Trigonal Cs2K2CdAs2 from first principles

Cs2K2CdAs2 was derived from Cs2K2CdP2 (R-3m; itself a constructed crystal) by replacing P by As.

Method
HSE06: hybrid DFT (VASP), gave the structure
r2SCAN: meta-GGA DFT (VASP), relaxed for itself
SevenNet-l3i5: machine-learned potential, relaxed for itself
MS2: meta-GGA DFT (GPAW), at the HSE06 geometry

Computing times, on virtual CPUs of a shared Intel Xeon server
Method | k-points | One run
HSE06 (VASP) | 2×2×2 | not given
r2SCAN (VASP) | 5×5×5 | not given
MS2 (GPAW) | 5×5×5 | 14 min on 4 CPUs
mBEEF (VASP) | 5×5×5 | not given
DD-r2SCANH (VASP) | 3×3×3 | not given
SevenNet-l3i5 | n/a | under 1 s on 1 CPU
One run is the wall time to compute the 7-atom cell from scratch, at fixed geometry with those k-points, plus any analysis of its bands, orbitals and charges, which differs between methods. One run of DD-r2SCANH (VASP) leaves out the run for its permittivity. Semilocal runs correct the energies, forces and stresses of HSE06 (VASP) for a coarse k-mesh, and a single run's time leaves them out.

The HSE06 k-mesh is coarse, which can put its gap about 0.1 eV off.

Properties
Property | HSE06 | r2SCAN | SevenNet-l3i5 | MS2
Band gap (eV) | 1.16 | 0.88 | n/a | 0.87
Formation energy (eV/atom) | −0.468 | −0.547 | −0.432 | n/a
Volume per atom (Å³) | 44.11 | 43.76 | 45.16 | n/a
Bulk modulus (GPa) | 14 | 14 | 13 | n/a
Harmonic-mean electron mass (m_e) | n/a | 0.293 | n/a | n/a
Harmonic-mean hole mass (m_e) | n/a | 1.41 | n/a | n/a
Shear modulus (GPa) | 6 | 6 | 5 | n/a
Debye temperature from elasticity (K) | 125 | 124 | 117 | n/a

In HSE06 the gap is indirect; the valence edge is mainly As p. The hybrid DD-r2SCANH in the program VASP disagrees on the band gap, giving 1.64 eV. LDA in the program GPAW disagrees on the volume per atom, giving 39.44 Å³.

Stability
At 0 K, PBEsol in the program VASP finds no imaginary vibration at the zone centre.

Structure
{"space_group": "R-3m (No. 166, hexagonal axes)", "abc_angstrom": [5.962, 5.962, 30.089], "angles": [90, 90, 120], "sites": [["As", "6c", 0, 0, 0.0828], ["K", "6c", 0, 0, 0.387], ["Cd", "3a", 0, 0, 0], ["Cs", "6c", 0, 0, 0.2067]]}